Relaxed crystal structures

Ag3SnF8 (C222), relaxed in r2SCAN:
{"group": "C222", "cell": {"a": 5.635, "b": 11.027, "c": 6.919}, "sites": [["Ag", "2a", 0, 0, 0], ["Ag", "4k", 0.25, 0.25, 0.7623], ["Sn", "2d", 0, 0, 0.5], ["F", "4g", 0, 0.1925, 0], ["F", "4h", 0, 0.1821, 0.5], ["F", "8l", 0.2399, 0.0128, 0.706]]}

CsAgF4 (I4/mcm), relaxed in r2SCAN:
{"group": "I4/mcm", "cell": {"a": 6.21, "c": 12.905}, "sites": [["Cs", "4a", 0, 0, 0.25], ["Ag", "4d", 0, 0.5, 0], ["F", "16l", 0.1558, 0.6558, 0.1042]]}

CsAgF6 (R-3), relaxed in r2SCAN:
{"group": "R-3", "cell": {"a": 7.806, "c": 7.942}, "sites": [["Ag", "3a", 0, 0, 0], ["Cs", "3b", 0, 0, 0.5], ["F", "18f", 0.1686, 0.216, 0.1397]]}

CsAgF6 (R-3), relaxed in HSE06:
{"group": "R-3", "cell": {"a": 8.08, "c": 8.131}, "sites": [["Ag", "3a", 0, 0, 0], ["Cs", "3b", 0, 0, 0.5], ["F", "18f", 0.1432, 0.2126, 0.1356]]}

CsAgF6 (R-3), relaxed in r2SCANh:
{"group": "R-3", "cell": {"a": 7.817, "c": 7.934}, "sites": [["Ag", "3a", 0, 0, 0], ["Cs", "3b", 0, 0, 0.5], ["F", "18f", 0.1646, 0.215, 0.1389]]}

Cs2Ag2SiF12 (C2/m), relaxed in r2SCAN:
{"group": "C2/m", "cell": {"a": 14.696, "b": 6.627, "c": 8.845, "beta": 135.3}, "sites": [["Si", "2a", 0, 0, 0], ["Ag", "4i", 0.1291, 0, 0.7938], ["Cs", "4i", 0.3647, 0, 0.5225], ["F", "4i", 0.1309, 0, 0.0226], ["F", "4i", 0.129, 0, 0.5773], ["F", "8j", 0.1263, 0.288, 0.7881], ["F", "8j", 0.0769, 0.1761, 0.1893]]}

LiAgF6 (R-3), no spin, relaxed in r2SCAN:
{"group": "R-3", "cell": {"a": 4.94, "c": 13.511}, "sites": [["Ag", "3a", 0, 0, 0], ["Li", "3b", 0, 0, 0.5], ["F", "18f", 0.3061, 0.318, 0.0814]]}

CsAgF6 (Fm-3m), relaxed in r2SCAN:
{"group": "Fm-3m", "cell": {"a": 9.62}, "sites": [["Ag", "4a", 0, 0, 0], ["Cs", "4b", 0.5, 0.5, 0.5], ["F", "24e", 0.1966, 0, 0]]}

CsAgF6 (Pa-3), relaxed in r2SCAN:
{"group": "Pa-3", "cell": {"a": 8.331}, "sites": [["Ag", "4a", 0, 0, 0], ["Cs", "4b", 0.5, 0.5, 0.5], ["F", "24d", 0.1503, 0.153, 0.9245]]}

CsAgF6 (P42/mcm), relaxed in r2SCAN:
{"group": "P4_2/mcm", "cell": {"a": 5.51, "c": 10.487}, "sites": [["Ag", "2a", 0, 0, 0], ["Cs", "2d", 0.5, 0.5, 0.25], ["F", "4i", 0.2435, 0.2435, 0], ["F", "8o", 0.1711, 0.1711, 0.3726]]}
